Relaxed surfaces of HfTa7TcCu7N16 (C2/m)

Miller indices refer to the conventional cell with roughly a = 10.9 Å, b = 12.6 Å, c = 6.9 Å, beta = 121.9°. A slab's termination, or an adsorbate's site, needn't be the most stable one. Unless it was free, the lattice is the bulk crystal's, which may come from another functional.

A (20-1) slab (28 Cu, 4 Hf, 64 N, 28 Ta and 4 Tc atoms), relaxed in r2SCAN with the first 64 atoms held:
128
Lattice="12.1748 0 0 0 12.5929 0 0 0 24.0725" pbc="T T F"
N 2.111 0 10.116
N 8.137 3.068 10.138
N 2.05 3.229 10.138
N 8.198 6.296 10.116
N 2.05 9.364 10.138
N 8.137 9.525 10.138
N 7.973 0 10.212
N 1.885 6.296 10.212
Ta 6.664 1.589 10.617
Ta 0.577 4.707 10.617
Ta 0.577 7.886 10.617
Ta 6.664 11.003 10.617
Cu 3.819 0 10.719
Tc 9.906 0 10.719
Cu 9.906 2.925 10.719
Cu 3.819 3.372 10.719
Tc 3.819 6.296 10.719
Cu 9.906 6.296 10.719
Cu 3.819 9.221 10.719
Cu 9.906 9.668 10.719
Ta 0.973 1.589 10.821
Ta 7.06 4.707 10.821
Ta 7.06 7.886 10.821
Ta 0.973 11.003 10.821
N 11.839 0 11.226
N 5.752 6.296 11.226
N 5.526 0 11.322
N 11.675 3.068 11.3
N 5.587 3.229 11.3
N 11.614 6.296 11.322
N 5.587 9.364 11.3
N 11.675 9.525 11.3
N 1.346 1.635 12.782
N 7.33 1.57 12.751
N 1.243 4.726 12.751
N 7.434 4.662 12.782
N 1.243 7.867 12.751
N 7.434 7.931 12.782
N 1.346 10.958 12.782
N 7.33 11.023 12.751
Cu 9.147 1.478 13.136
Cu 3.059 4.818 13.136
Cu 3.059 7.775 13.136
Cu 9.147 11.114 13.136
Hf 0 0 13.344
Ta 6.087 0 13.344
Ta 6.087 3.071 13.344
Ta 0 3.225 13.344
Ta 0 6.296 13.344
Hf 6.087 6.296 13.344
Ta 0 9.368 13.344
Ta 6.087 9.522 13.344
Cu 3.028 1.478 13.553
Cu 9.116 4.818 13.553
Cu 9.116 7.775 13.553
Cu 3.028 11.114 13.553
N 4.845 1.57 13.938
N 10.829 1.635 13.906
N 4.741 4.662 13.906
N 10.932 4.726 13.938
N 4.741 7.931 13.906
N 10.932 7.867 13.938
N 4.845 11.023 13.938
N 10.829 10.958 13.906
N 2.789 1.562 7.572
N 8.948 1.64 7.641
N 2.86 4.656 7.641
N 8.877 4.735 7.572
N 2.86 7.936 7.641
N 8.877 7.858 7.572
N 2.789 11.031 7.572
N 8.948 10.953 7.641
Hf 7.831 0 8.136
Hf 1.743 6.296 8.136
Ta 1.742 0 8.209
Cu 4.533 1.622 8.23
Ta 1.801 3.133 8.202
Ta 7.888 3.164 8.202
Cu 10.621 4.675 8.23
Ta 7.829 6.296 8.209
Cu 10.621 7.918 8.23
Ta 7.888 9.429 8.202
Ta 1.801 9.46 8.202
Cu 4.533 10.971 8.23
Cu 10.671 1.491 8.356
Cu 4.583 4.806 8.356
Cu 4.583 7.787 8.356
Cu 10.671 11.102 8.356
N 6.332 1.667 8.647
N 0.245 4.63 8.647
N 0.245 7.963 8.647
N 6.332 10.926 8.647
N 0.323 1.538 8.697
N 6.41 4.759 8.697
N 6.41 7.834 8.697
N 0.323 11.055 8.697
N 6.546 0 15.359
N 0.459 6.296 15.359
N 0.419 3.136 15.454
N 6.507 3.161 15.454
N 6.507 9.432 15.454
N 0.419 9.457 15.454
N 0.348 0 15.576
N 6.436 6.296 15.576
Tc 2.327 0 15.801
Cu 8.316 0 15.799
Ta 11.036 1.573 15.822
Ta 4.949 4.723 15.822
Cu 2.228 6.296 15.799
Tc 8.414 6.296 15.801
Ta 4.949 7.87 15.822
Ta 11.036 11.02 15.822
Ta 5.117 1.604 15.882
Cu 2.221 2.982 15.882
Cu 8.308 3.315 15.882
Ta 11.204 4.692 15.882
Ta 11.204 7.901 15.882
Cu 8.308 9.278 15.882
Cu 2.221 9.611 15.882
Ta 5.117 10.989 15.882
N 10.034 0 16.449
N 3.947 6.296 16.449
N 3.988 3.104 16.456
N 10.075 3.193 16.456
N 10.075 9.4 16.456
N 3.988 9.489 16.456
N 4.186 0 16.646
N 10.273 6.296 16.646

A (010) slab (28 Cu, 4 Hf, 64 N, 28 Ta and 4 Tc atoms), relaxed in r2SCAN with the first 48 atoms held:
128
Lattice="10.949 0 0 -3.4468 11.6767 0 0 0 28.0395" pbc="T T F"
Cu 9.883 2.875 12.35
Cu 4.817 2.963 12.35
Cu 2.685 8.713 12.35
Cu -2.381 8.802 12.35
N 10.028 1.024 12.442
N 4.672 4.815 12.442
N 2.83 6.862 12.442
N -2.526 10.653 12.442
Ta 2.779 0.219 12.461
N 4.554 1.132 12.506
N -0.803 4.706 12.506
Ta 0.972 5.62 12.461
Ta 6.53 6.057 12.461
N 8.306 6.97 12.506
N 2.948 10.545 12.506
Ta 4.723 11.458 12.461
Cu 7.35 2.919 13.796
Cu 0.152 8.758 13.796
Ta 0 0 13.943
N 7.293 1.058 13.939
N 7.407 4.78 13.939
Ta 3.751 5.838 13.943
N 0.095 6.897 13.939
N 0.209 10.619 13.939
Ta 5.474 0 14.097
N 1.819 1.058 14.1
N 1.932 4.78 14.1
Ta -1.723 5.838 14.097
N 5.57 6.897 14.1
N 5.683 10.619 14.1
Cu 1.876 2.919 14.243
Cu 5.627 8.758 14.243
N 10.029 1.132 15.533
N 4.671 4.706 15.533
N 2.831 6.97 15.533
N -2.527 10.545 15.533
Ta 8.254 0.219 15.579
N 4.553 1.024 15.598
N -0.802 4.815 15.598
Ta 6.446 5.62 15.579
Ta 1.056 6.057 15.579
N 8.304 6.862 15.598
N 2.949 10.653 15.598
Ta -0.751 11.458 15.579
Cu 4.409 2.875 15.69
Cu -0.658 2.963 15.69
Cu 8.16 8.713 15.69
Cu 3.093 8.802 15.69
N 1.644 1.087 7.72
N 2.107 4.751 7.72
N 5.395 6.926 7.72
N 5.858 10.589 7.72
Cu 1.876 2.919 7.797
Cu 5.627 8.758 7.796
Ta 0.001 -0.001 8.015
Ta 3.75 5.839 8.015
Ta 2.688 0.464 9.332
N 9.969 1.003 9.321
N 4.454 1.198 9.316
N -0.703 4.64 9.316
N 4.731 4.836 9.321
Ta 1.063 5.374 9.332
Ta 6.439 6.303 9.332
N 2.77 6.842 9.322
N 8.205 7.037 9.317
N 3.049 10.478 9.317
N -2.466 10.673 9.322
Ta 4.814 11.212 9.332
Cu 10.098 2.841 9.46
Cu 4.602 2.997 9.46
Cu 2.898 8.68 9.462
Cu -2.594 8.835 9.462
Cu 1.876 2.919 10.52
Cu 5.627 8.758 10.524
Hf 5.475 0 10.66
Hf -1.724 5.838 10.66
N 7.467 0.916 10.778
N 7.233 4.923 10.778
N 0.268 6.754 10.779
N 0.036 10.761 10.779
N 1.735 1.169 10.933
N 2.016 4.67 10.933
N 5.486 7.006 10.933
N 5.767 10.509 10.933
Ta 0 0 10.982
Tc 7.35 2.919 11.047
Ta 3.751 5.838 10.982
Tc 0.152 8.758 11.048
Tc 1.876 2.919 16.992
Tc 5.627 8.758 16.992
Ta 5.475 0 17.057
N 7.21 1.169 17.107
N 7.49 4.67 17.107
Ta -1.724 5.838 17.057
N 0.011 7.006 17.107
N 0.293 10.509 17.107
N 1.992 0.916 17.261
N 1.759 4.923 17.261
N 5.743 6.754 17.261
N 5.51 10.761 17.261
Hf 0 0 17.38
Hf 3.751 5.838 17.38
Cu 7.35 2.919 17.519
Cu 0.152 8.758 17.515
Cu 4.623 2.841 18.58
Cu -0.872 2.997 18.58
Cu 8.373 8.68 18.577
Cu 2.88 8.835 18.577
Ta 8.163 0.464 18.707
N 4.495 1.003 18.719
N 9.929 1.198 18.723
N 4.771 4.64 18.723
N -0.744 4.836 18.719
Ta 6.537 5.374 18.707
Ta 0.964 6.303 18.707
N 8.245 6.842 18.718
N 2.73 7.037 18.723
N -2.426 10.478 18.723
N 3.008 10.673 18.718
Ta -0.66 11.212 18.707
Ta 5.475 -0.001 20.024
Ta -1.724 5.839 20.024
Cu 7.35 2.919 20.242
Cu 0.152 8.758 20.244
N 7.119 1.087 20.319
N 7.581 4.751 20.319
N -0.079 6.926 20.32
N 0.384 10.589 20.32

A (110) slab (28 Cu, 4 Hf, 64 N, 28 Ta and 4 Tc atoms, net moment 2 μB), relaxed in r2SCAN with the first 56 atoms held:
128
Lattice="8.3436 0 0 -3.4212 12.9768 0 0 0 29.9201" pbc="T T F"
N -0.53 3.853 11.864
N 1.931 10.341 11.864
Ta 1.274 2.682 12.043
Ta 3.736 9.17 12.043
N 3.012 1.634 12.229
Cu 2.278 6.012 12.221
N 5.473 8.122 12.229
Cu 4.739 12.5 12.221
N 2.349 4.278 12.91
N 4.81 10.766 12.91
N 5.913 2.138 13.034
Ta 4.216 3.369 12.96
N 0.031 8.627 13.034
Ta -1.666 9.857 12.96
Cu 5.637 6.478 13.081
Cu -0.246 12.966 13.081
N 5.347 4.788 13.794
N -0.536 11.277 13.794
Tc 5.953 0.361 13.947
Hf 7.184 3.605 13.947
Tc 0.071 6.849 13.947
Hf 1.302 10.093 13.947
N 0.678 2.421 14.101
N 3.139 8.909 14.101
Cu 0.388 0.732 14.814
Cu 2.849 7.22 14.814
Ta 1.808 3.84 14.935
N 0.111 5.071 14.861
Ta 4.27 10.329 14.935
N 2.572 11.56 14.861
N 3.675 2.932 14.985
N -2.207 9.42 14.985
Cu 3.746 1.198 15.674
N 3.013 5.575 15.666
Cu 6.207 7.686 15.674
N -2.87 12.064 15.666
Ta 4.75 4.528 15.852
Ta -1.132 11.016 15.852
N 6.554 3.357 16.031
N 0.672 9.845 16.031
N 6.062 6.034 16.532
N 0.18 12.522 16.532
Cu 6.5 1.578 16.56
Cu 0.617 8.066 16.56
Ta -0.59 4.75 16.812
Ta 1.871 11.239 16.812
N 1.264 3.822 16.94
N 3.725 10.31 16.94
N 0.643 6.474 17.52
N 3.104 12.963 17.52
Cu 1.202 2.163 17.665
Ta 2.432 5.407 17.665
Cu 3.663 8.651 17.665
Ta 4.894 11.896 17.665
N 4.222 4.34 17.81
N -1.661 10.828 17.81
Ta 3.344 0.393 7.607
N 1.426 12.24 7.634
N 4.308 1.882 8.217
N -1.512 8.246 8.25
Cu 1.361 10.634 8.545
N 1.829 6.25 8.567
Ta 5.995 0.591 8.707
Ta 0.098 7.338 8.711
N 4.327 12.668 8.758
N 7.202 2.316 9.06
Cu -0.839 4.241 9.092
N 1.316 8.862 9.122
N 2.338 0.294 9.264
Cu 1.638 4.605 9.334
Cu 4.044 10.996 9.423
Ta 0.435 1.119 9.514
N 4.793 6.7 9.622
Ta 3.004 7.472 9.563
Ta 5.949 8.226 9.965
N 4.147 9.263 9.997
N 1.754 2.883 10.058
Cu 5.25 5.022 10.125
Cu -1.036 11.589 10.057
Ta 3.541 1.954 10.173
N 5.337 0.74 10.505
N -0.504 7.3 10.538
N 4.711 3.433 10.897
N -1.143 9.999 10.957
Ta 6.543 2.551 11.073
Ta 0.616 9.083 11.078
Cu -0.51 5.596 11.25
Cu 1.985 12.08 11.324
N -0.057 1.157 11.381
N 2.415 7.641 11.416
N 1.153 0.462 18.384
N 3.653 6.988 18.354
Ta -0.479 12.623 18.432
Ta 5.517 5.897 18.53
Cu -1.591 9.145 18.542
Cu 4.251 2.707 18.616
N -1.224 4.736 18.763
N 1.224 11.239 18.787
N 4.241 0.972 19.193
N -1.714 7.457 19.252
Cu 7.235 3.075 19.521
Cu 1.539 9.532 19.491
Ta 2.604 12.638 19.518
N 1.934 5.287 19.731
Ta 0.164 6.284 19.719
N 4.321 11.64 19.661
N 7.222 1.314 20.085
Ta 3.095 7.08 20.236
N 1.233 7.857 20.162
Cu 1.805 3.585 20.373
Cu 3.997 10.019 20.504
N 4.74 5.78 20.607
N -0.96 12.191 20.606
Ta 0.695 0.308 20.675
Tc -0.509 10.318 20.711
N 1.741 1.887 20.959
Hf 3.654 1.179 21.117
Hf 6.064 7.442 21.214
N 4.138 8.352 21.234
Tc 5.584 4.204 21.308
N -0.852 5.959 21.415
Cu 1.696 11.03 21.612
N 1.946 12.908 21.557
Cu -0.375 4.112 21.738
N -1.255 9.339 21.828
Ta 6.691 1.379 21.928
N 4.903 2.726 21.979
N 8.185 0.373 22.407

A (001) slab (14 Cu, 2 Hf, 32 N, 14 Ta and 2 Tc atoms, net moment 3.8 μB), relaxed in r2SCAN with the first 25 atoms held:
64
Lattice="8.3436 0 0 -1.1596 8.2626 0 0 0 26.6767" pbc="T T F"
Cu 7.859 1.696 11.507
Cu 0.587 8.018 11.507
Cu 5.105 0.733 11.551
Cu 2.561 2.946 11.551
Cu 5.607 4.195 11.595
Cu 0.017 5.158 11.551
Cu 3.375 6.135 11.595
Tc 6.153 7.077 11.551
N 7.913 1.996 13.338
N 0.877 8.114 13.338
N 5.035 0.87 13.412
N 2.623 3.017 13.36
N 5.581 4.026 13.447
N 0.162 5.107 13.412
N 3.211 6.086 13.447
N 6.113 7.031 13.549
Ta 3.168 1.221 14.252
Ta 0.769 3.307 14.252
Hf 0.2 0.23 14.47
Ta 6.109 2.346 14.47
Ta 3.792 4.361 14.47
Ta 1.474 6.376 14.47
Ta 6.814 5.415 14.689
Ta 4.416 7.501 14.689
N 1.47 1.691 15.392
N 0.27 0.142 7.621
N 3.23 1.256 7.591
N 4.376 7.392 7.556
N 6.202 2.285 7.698
N 0.711 3.295 7.681
N 3.71 4.281 7.698
N 1.384 6.406 7.698
Ta 6.757 0.45 8.333
Ta 1.473 1.614 8.413
Ta 1.926 4.652 8.514
Ta 2.695 7.823 8.464
Ta 4.37 2.628 8.593
Hf 4.786 5.677 8.801
Ta -0.172 6.931 8.806
Ta 7.396 3.358 8.891
N 6.222 7.076 9.601
N 5 0.79 9.708
N 7.982 1.768 9.723
N 2.556 2.897 9.723
N 0.07 5.035 9.699
N 0.866 8.216 9.731
N 5.615 3.949 9.767
N 3.101 6.079 9.781
N 4.405 2.634 15.516
N 7.398 3.633 15.504
N 1.997 4.73 15.516
N 2.57 7.83 15.505
N 6.672 0.611 15.608
N 4.985 5.732 15.643
N -0.322 6.691 15.607
Cu 7.889 3.22 17.246
Cu 4.289 4.93 17.162
Cu 2.095 8.256 17.248
Cu 7.46 0.821 17.298
Cu 3.84 2.533 17.295
Cu 1.977 4.152 17.294
Cu -0.221 7.499 17.298
Tc 1.44 1.652 17.371
N 2.35 2.7 18.489
